Relaxed surfaces of CuIn6Rh5 (P-3m1)

Miller indices refer to the conventional cell with roughly a = 4.5 Å, c = 11.1 Å. A slab's termination, or an adsorbate's site, needn't be the most stable one. Unless it was free, the lattice is the bulk crystal's, which may come from another functional.

A (0001) slab (1 Cu, 6 In and 5 Rh atoms), relaxed in r2SCAN+rVV10 with the first 4 atoms held:
12
Lattice="4.5038 0 0 -2.2519 3.9004 0 0 0 24.5322" pbc="T T F"
Rh 0 2.6 10.892
In 2.252 1.3 11.797
Rh 0 0 12.722
In 0 2.6 13.648
Cu 0 0 7.574
In 0 2.6 7.988
Rh 2.252 1.3 8.938
In 0 0 10.052
Rh 2.252 1.3 14.508
In 0 0 15.595
Rh 0 2.6 16.311
In 2.252 1.3 17.35

A (11-20) slab (5 Cu, 30 In and 25 Rh atoms), relaxed in r2SCAN+rVV10:
60
Lattice="7.8008 0 0 0 11.1042 0 0 0 23.3476" pbc="T T F"
In 2.624 0.968 6.933
In 5.177 10.136 6.933
In 0.021 2.807 7.022
In 5.21 4.609 7.006
In 2.59 6.495 7.006
In 7.78 8.297 7.022
Cu 0 0 7.286
Rh 5.252 1.781 7.324
Rh 2.618 3.711 7.302
Rh 0 5.552 7.311
Rh 5.183 7.393 7.302
Rh 2.549 9.323 7.324
Cu 3.9 0 9.35
In 3.903 2.776 9.418
Rh 6.496 3.704 9.436
In 1.303 4.628 9.431
Rh 3.9 5.552 9.42
In 6.497 6.476 9.431
Rh 1.305 7.4 9.436
In 3.898 8.328 9.418
In 6.514 0.915 9.451
Rh 1.296 1.841 9.472
Rh 6.504 9.263 9.472
In 1.287 10.189 9.451
Cu 0 0 11.674
In 2.613 0.913 11.674
Rh 5.177 1.863 11.674
In 7.788 2.785 11.674
Rh 2.597 3.698 11.674
In 5.192 4.635 11.674
Rh 0 5.552 11.674
In 2.609 6.469 11.674
Rh 5.204 7.406 11.674
In 0.012 8.319 11.674
Rh 2.624 9.242 11.674
In 5.188 10.192 11.674
In 6.514 0.915 13.897
Rh 1.296 1.841 13.875
In 3.903 2.776 13.929
Rh 6.496 3.704 13.911
In 1.303 4.628 13.916
Rh 3.9 5.552 13.927
In 6.497 6.476 13.916
Rh 1.305 7.4 13.911
In 3.898 8.328 13.929
Rh 6.504 9.263 13.875
In 1.287 10.189 13.897
Cu 3.9 0 13.998
Rh 5.252 1.781 16.024
Rh 2.618 3.711 16.046
Rh 0 5.552 16.037
Rh 5.183 7.393 16.046
Rh 2.549 9.323 16.024
Cu 0 0 16.062
In 0.021 2.807 16.326
In 5.21 4.609 16.342
In 2.59 6.495 16.342
In 7.78 8.297 16.326
In 2.624 0.968 16.415
In 5.177 10.136 16.415

A (01-14) slab (5 Cu, 30 In and 25 Rh atoms), relaxed in r2SCAN+rVV10:
60
Lattice="4.5038 0 0 0 19.1497 0 0 0 23.4366" pbc="T T F"
In 0 1.643 7.007
In 0 7.981 7.031
In 0 11.141 7.014
In 0 14.291 7.039
In 0 17.562 7.042
In 0 4.817 7.053
Rh 2.252 12.776 7.336
Cu 2.252 15.914 7.299
Rh 2.252 3.203 7.354
Rh 2.252 6.402 7.354
Rh 2.252 9.561 7.356
Rh 2.252 19.121 7.368
Cu 0 0.009 9.386
In 2.252 1.607 9.467
Rh 0 3.224 9.542
In 2.252 4.813 9.482
Rh 0 6.403 9.518
In 2.252 7.985 9.492
Rh 0 9.57 9.496
In 2.252 11.158 9.468
Rh 0 12.73 9.478
In 2.252 14.327 9.462
Rh 0 15.906 9.451
In 2.252 17.512 9.458
In 0 1.555 11.69
Cu 2.252 3.178 11.718
In 0 4.801 11.747
In 0 7.986 11.744
Rh 2.252 9.588 11.748
In 0 11.168 11.723
Rh 2.252 12.753 11.718
In 0 14.337 11.713
Rh 2.252 15.917 11.689
In 0 17.519 11.693
Rh 2.252 19.107 11.683
Rh 2.252 6.398 11.753
Rh 0 3.132 13.895
Rh 0 15.935 13.94
In 2.252 17.521 13.945
Rh 0 19.103 13.918
In 2.252 1.542 13.954
In 2.252 4.749 13.97
In 2.252 7.993 13.979
Rh 0 9.599 13.986
In 2.252 11.178 13.975
Rh 0 12.775 13.959
In 2.252 14.347 13.969
Cu 0 6.346 14.051
Rh 2.252 3.152 16.083
Rh 2.252 6.384 16.069
Cu 2.252 9.591 16.138
Rh 2.252 12.729 16.101
Rh 2.252 15.944 16.08
Rh 2.252 19.103 16.082
In 0 1.538 16.384
In 0 4.713 16.429
In 0 7.943 16.394
In 0 11.214 16.397
In 0 14.364 16.423
In 0 17.524 16.405

A (01-13) slab (8 Cu, 48 In and 40 Rh atoms), relaxed in r2SCAN+rVV10:
96
Lattice="9.0076 0 0 -2.2519 16.1313 0 0 0 25.0795" pbc="T T F"
In 2.302 1.592 7.39
In 6.707 1.597 7.387
Cu 0 0.282 7.541
In 2.234 4.794 7.655
In 6.775 4.795 7.656
Rh 0.002 3.117 7.849
Rh 4.504 3.202 7.864
Rh 4.505 6.281 8.211
In 2.251 7.913 8.155
In 6.758 7.913 8.154
Rh 0.001 6.281 8.263
In 2.247 11.043 8.56
In 6.76 11.041 8.568
Rh 0.001 9.431 8.691
Rh 4.504 9.455 8.653
In 6.758 14.13 8.925
In 2.249 14.177 8.962
Rh 0.014 12.549 9.098
Rh 4.488 12.562 9.078
Rh -0.062 15.735 9.398
Rh 4.568 15.745 9.391
In 4.502 1.086 9.477
In 0.002 1.279 9.807
Cu 2.331 2.848 9.869
Cu 6.676 2.837 9.873
In -0.001 4.401 10.134
In 4.506 4.456 10.148
Rh 2.238 5.989 10.398
Rh 6.771 5.991 10.397
In 4.504 7.583 10.511
In 0.001 7.595 10.598
Rh 2.249 9.177 10.811
Rh 6.759 9.175 10.811
In -0.001 10.74 11.031
In 4.505 10.749 10.992
Rh 2.247 12.327 11.214
Rh 6.761 12.333 11.206
In -0.003 13.868 11.417
In 4.507 13.878 11.395
Rh 2.251 15.431 11.564
Rh 6.757 15.413 11.644
In 2.256 0.859 11.847
In 6.752 0.855 11.85
Rh 4.504 2.419 11.985
Rh -0.001 2.503 12.164
In 2.276 4.047 12.31
In 6.732 4.048 12.31
Cu 0.001 5.588 12.534
Cu 4.503 5.729 12.546
In 2.228 7.27 12.769
In 6.78 7.269 12.77
Rh 4.505 8.814 12.915
Rh 0 8.897 13.095
In 2.248 10.458 13.233
In 6.76 10.462 13.229
Rh 4.503 12.035 13.436
Rh 0.001 12.017 13.516
In 2.255 13.581 13.662
In 6.752 13.57 13.684
Rh 0.005 15.121 13.866
Rh 4.499 15.115 13.874
In 4.505 0.577 14.049
In -0.001 0.568 14.087
Rh 2.254 2.14 14.269
Rh 6.753 2.142 14.269
In 4.503 3.722 14.482
In 0 3.733 14.569
Rh 2.266 5.328 14.682
Rh 6.741 5.326 14.682
In -0.002 6.861 14.931
In 4.505 6.916 14.946
Cu 2.173 8.469 15.211
Cu 6.835 8.48 15.206
In 4.501 10.038 15.272
In 0.001 10.23 15.603
Rh 2.314 11.713 15.682
Rh 6.691 11.703 15.688
Rh 2.238 14.9 15.981
Rh 6.772 14.887 16.002
In 0.003 13.271 16.117
In 4.501 13.319 16.154
Rh 0 1.862 16.427
Rh 4.503 1.886 16.388
In 2.257 0.273 16.519
In 6.751 0.276 16.511
Rh 4.503 5.036 16.817
In 2.253 3.404 16.925
In 6.753 3.404 16.926
Rh -0.001 5.036 16.869
Rh 0 8.115 17.215
Rh 4.502 8.2 17.23
In 2.269 6.522 17.425
In 6.736 6.522 17.423
Cu 4.504 11.035 17.539
In 2.202 9.724 17.689
In 6.804 9.72 17.692
